Relaxed crystal structures

Cs2PaF7 (C2/c), relaxed in r2SCAN:
{"group": "C2/c", "cell": {"a": 15.027, "b": 7.304, "c": 8.299, "beta": 125.86}, "sites": [["Cs", "8f", 0.1703, 0.0123, 0.2209], ["Pa", "4e", 0, 0.5308, 0.25], ["F", "4e", 0, 0.8347, 0.25], ["F", "8f", 0.0688, 0.3778, 0.0624], ["F", "8f", 0.1052, 0.3002, 0.4222], ["F", "8f", 0.1626, 0.3799, 0.8527]]}

BaPaF7 (P21/m), relaxed in r2SCAN:
{"group": "P2_1/m", "cell": {"a": 4.919, "b": 7.966, "c": 7.208, "beta": 85.83}, "sites": [["Ba", "2e", 0.4393, 0.25, 0.8131], ["Pa", "2e", 0.0311, 0.25, 0.302], ["F", "2e", 0.872, 0.25, 1.0282], ["F", "2e", 0.4001, 0.25, 0.4438], ["F", "2e", 0.8991, 0.25, 0.5981], ["F", "4f", 0.2996, 0.0747, 0.142], ["F", "4f", 0.8032, 0.0235, 0.326]]}

PbPaF7 (P21/m), relaxed in r2SCAN:
{"group": "P2_1/m", "cell": {"a": 5.065, "b": 7.591, "c": 7.055, "beta": 86.57}, "sites": [["Pb", "2e", 0.4849, 0.25, 0.8028], ["Pa", "2e", 0.0323, 0.25, 0.2889], ["F", "2e", 0.8784, 0.25, 0.0109], ["F", "2e", 0.3676, 0.25, 0.4612], ["F", "2e", 0.8602, 0.25, 0.5863], ["F", "4f", 0.3047, 0.066, 0.1436], ["F", "4f", 0.8006, 0.0169, 0.3052]]}

SrPaF7 (P21/m), relaxed in r2SCAN:
{"group": "P2_1/m", "cell": {"a": 5.079, "b": 7.469, "c": 6.983, "beta": 86.5}, "sites": [["Sr", "2e", 0.4728, 0.25, 0.8151], ["Pa", "2e", 0.0314, 0.25, 0.2851], ["F", "2e", 0.886, 0.25, 0.0015], ["F", "2e", 0.3597, 0.25, 0.4605], ["F", "2e", 0.8499, 0.25, 0.5752], ["F", "4f", 0.3135, 0.0708, 0.1304], ["F", "4f", 0.8078, 0.0084, 0.2901]]}

LaPaF8 (P422), relaxed in r2SCAN:
{"group": "P422", "cell": {"a": 5.284, "c": 5.186}, "sites": [["Pa", "1a", 0, 0, 0], ["La", "1d", 0.5, 0.5, 0.5], ["F", "8p", 0.2978, 0.1766, 0.238]]}

RaPaF7 (P21/m), relaxed in r2SCAN:
{"group": "P2_1/m", "cell": {"a": 4.954, "b": 8.092, "c": 7.357, "beta": 85.75}, "sites": [["Ra", "2e", 0.4347, 0.25, 0.8121], ["Pa", "2e", 0.0333, 0.25, 0.3055], ["F", "2e", 0.871, 0.25, 0.0382], ["F", "2e", 0.403, 0.25, 0.4402], ["F", "2e", 0.9096, 0.25, 0.5976], ["F", "4f", 0.2953, 0.0753, 0.1478], ["F", "4f", 0.8058, 0.0278, 0.3333]]}

NaPaF6 (P42/m), relaxed in r2SCAN:
{"group": "P4_2/m", "cell": {"a": 5.318, "c": 7.963}, "sites": [["Na", "2b", 0.5, 0.5, 0], ["Pa", "2e", 0, 0, 0.25], ["F", "4j", 0.1934, 0.139, 0], ["F", "8k", 0.3088, 0.2212, 0.3202]]}

CsPaF6 (Cmme), relaxed in r2SCAN:
{"group": "Cmme", "cell": {"a": 8.086, "b": 12.628, "c": 6.196}, "sites": [["Cs", "4g", 0, 0.25, 0.4455], ["Pa", "4a", 0.25, 0, 0], ["F", "8m", 0, 0.0661, 0.1409], ["F", "16o", 0.3052, 0.1163, 0.2318]]}
